Relaxed structures: Pnma CaTiO3(100) on P21/c LaTaO4(100)

1 cell of CaTiO3(100) on 1 of LaTaO4(100), with [001] along [010]; the film is strained by +3.7% and +2.4% in the plane and −2.1% along its normal. The learned potential PET-MAD placed the film on the substrate, for up to three pairs of terminations. DFT then relaxed up to 6 Å on each side of the interface, with the rest of the substrate held and the rest of the film rigid, and the same atoms of each slab alone.

The interface (14 Ca, 12 La, 90 O, 12 Ta and 14 Ti atoms), relaxed in r2SCAN+rVV10:
142
Lattice="5.5612 0 0 0 7.7989 0 0 0 53.76" pbc="T T F"
O 0.044 1.826 6.853
O 2.738 5.723 6.853
O 2.841 1.549 7.169
O 5.502 5.449 7.169
La 4.105 3.585 7.465
La 4.237 7.484 7.473
Ta 1.314 1.712 8.28
Ta 1.468 5.61 8.281
O 1.811 3.674 8.374
O 0.972 7.573 8.371
O 5.115 2.254 9.302
O 3.227 6.155 9.303
O 2.341 1.475 10.012
O 0.441 5.376 10.013
O 4.637 0.027 10.903
Ta 4.073 1.917 10.922
O 3.706 3.927 10.904
Ta 4.27 5.817 10.923
La 1.271 0.104 12.232
O 5.506 2.197 12.183
La 1.509 4.004 12.232
O 2.836 6.096 12.183
O 2.873 1.884 12.525
O 5.469 5.783 12.525
O 0.092 0.253 14.276
O 2.689 4.153 14.276
La 4.052 2.033 14.569
O 0.056 3.839 14.618
La 4.29 5.932 14.569
O 2.725 7.739 14.618
Ta 1.301 0.177 15.881
O 1.86 2.111 15.886
Ta 1.479 4.077 15.881
O 0.921 6.011 15.886
O 5.09 0.714 16.73
O 3.252 4.613 16.73
O 0.471 3.814 17.537
O 2.31 7.713 17.537
Ta 4.082 0.451 18.386
O 3.702 2.416 18.381
Ta 4.26 4.35 18.386
O 4.64 6.316 18.381
O 5.506 0.688 19.649
O 2.836 4.587 19.649
La 1.509 2.494 19.698
La 1.271 6.394 19.698
O 2.873 0.375 19.991
O 5.469 4.274 19.991
O 2.689 2.643 21.742
O 0.092 6.543 21.742
La 4.052 0.524 22.035
La 4.29 4.423 22.035
O 0.056 2.33 22.084
O 2.725 6.23 22.084
Ta 1.291 6.475 23.343
O 1.846 0.597 23.381
Ta 1.487 2.573 23.354
O 0.935 4.503 23.391
O 5.11 6.905 24.23
O 3.155 2.998 24.337
O 0.412 2.3 24.953
O 2.321 6.244 24.994
O 3.82 0.764 25.907
O 4.52 4.651 25.892
Ta 4.259 2.68 26.038
Ta 4.134 6.584 25.968
La 1.478 0.768 26.711
La 1.351 4.676 26.72
O 0.124 6.725 27.017
O 2.793 2.828 27.285
O 5.529 2.611 27.424
O 2.961 6.513 27.489
O 1.505 0.717 29.075
O 1.41 4.761 29.063
Ca 2.578 2.766 29.703
Ca 2.86 6.638 29.81
O 5.235 6.648 30.194
Ti 0.145 0.789 30.27
Ti 0.102 4.764 30.299
O 0.207 2.732 30.432
O 3.748 0.957 30.897
O 3.731 4.528 30.886
O 1.141 0.575 31.747
O 1.13 4.92 31.759
Ti 2.968 0.841 32.599
Ti 2.973 4.757 32.62
O 3.24 6.628 32.657
O 2.612 2.727 32.76
Ca 0.309 2.751 32.77
Ca 0.127 6.667 32.921
O 4.523 1.039 33.726
O 4.519 4.444 33.73
O 1.712 0.557 34.244
O 1.722 4.918 34.244
Ca 2.925 2.747 35.177
Ti 0.135 0.798 35.33
Ti 0.134 4.695 35.328
O 5.314 6.646 35.252
O 0.52 2.746 35.404
Ca 2.907 6.646 35.48
O 4.087 1.071 36.44
O 4.087 4.42 36.443
O 1.305 0.522 36.881
O 1.307 4.971 36.879
Ca 0.127 2.746 37.843
O 3.301 6.646 37.916
Ti 2.916 0.796 37.994
Ti 2.916 4.698 37.993
O 2.534 2.746 38.069
Ca 0.145 6.646 38.146
O 4.53 1.07 39.106
O 4.53 4.422 39.107
O 1.749 0.522 39.544
O 1.75 4.97 39.543
Ca 2.925 2.747 40.506
O 5.314 6.646 40.581
Ti 0.135 0.798 40.658
O 0.52 2.746 40.733
Ti 0.134 4.695 40.657
Ca 2.907 6.646 40.809
O 4.087 1.071 41.769
O 4.087 4.42 41.772
O 1.292 0.521 42.232
O 1.293 4.97 42.233
Ca 0.078 2.75 43.083
O 3.259 6.642 43.268
Ti 2.82 0.813 43.368
O 2.539 2.744 43.383
Ti 2.824 4.706 43.367
Ca 0.049 6.647 43.403
O 4.634 1.046 44.311
O 4.633 4.446 44.315
O 1.94 0.615 44.99
O 1.94 4.88 44.989
O 5.558 6.647 45.821
Ti 5.498 0.874 45.896
Ca 2.844 2.752 45.913
Ti 5.498 4.622 45.898
O 0.534 2.748 46.092
Ca 3.116 6.649 46.057
O 4.073 0.9 46.901
O 4.072 4.598 46.905

The strained slab of Pnma CaTiO3(100) alone (14 Ca, 42 O and 14 Ti atoms), relaxed in r2SCAN+rVV10:
70
Lattice="5.5612 0 0 0 7.7989 0 0 0 32" pbc="T T F"
O 1.717 0.7 7.088
O 1.717 4.802 7.088
O 5.267 6.65 7.922
Ca 2.672 2.75 7.955
Ti 0.303 0.724 8.11
Ti 0.303 4.777 8.11
Ca 2.949 6.65 8.09
O 0.261 2.751 8.203
O 3.868 0.972 8.99
O 3.867 4.529 8.99
O 1.189 0.536 9.681
O 1.189 4.964 9.681
Ti 3.001 0.798 10.628
Ca 0.225 2.751 10.611
Ti 3.001 4.703 10.628
O 3.277 6.649 10.635
O 2.563 2.75 10.697
Ca 0.168 6.65 10.913
O 4.526 1.082 11.747
O 4.525 4.418 11.748
O 1.725 0.545 12.232
O 1.725 4.955 12.231
Ca 2.943 2.75 13.177
Ti 0.153 0.802 13.329
Ti 0.152 4.699 13.328
O 5.332 6.649 13.252
O 0.538 2.75 13.403
Ca 2.925 6.65 13.479
O 4.104 1.075 14.439
O 4.105 4.424 14.442
O 1.323 0.526 14.88
O 1.325 4.974 14.878
Ca 0.144 2.75 15.842
O 3.318 6.65 15.915
Ti 2.934 0.8 15.993
Ti 2.934 4.701 15.992
O 2.552 2.75 16.069
Ca 0.163 6.649 16.145
O 4.548 1.074 17.106
O 4.548 4.426 17.107
O 1.767 0.525 17.543
O 1.768 4.974 17.542
Ca 2.943 2.75 18.505
O 5.332 6.649 18.581
Ti 0.153 0.802 18.658
O 0.538 2.75 18.732
Ti 0.152 4.699 18.657
Ca 2.925 6.65 18.808
O 4.104 1.075 19.768
O 4.105 4.424 19.771
O 1.31 0.525 20.232
O 1.31 4.974 20.232
Ca 0.095 2.753 21.082
O 3.277 6.645 21.268
Ti 2.837 0.816 21.367
O 2.556 2.748 21.382
Ti 2.842 4.71 21.367
Ca 0.067 6.651 21.402
O 4.652 1.05 22.31
O 4.651 4.45 22.314
O 1.958 0.618 22.989
O 1.958 4.884 22.989
O 0.015 6.651 23.821
Ti 5.516 0.878 23.895
Ca 2.862 2.755 23.912
Ti 5.516 4.626 23.898
O 0.552 2.751 24.091
Ca 3.134 6.653 24.056
O 4.09 0.903 24.901
O 4.09 4.602 24.904
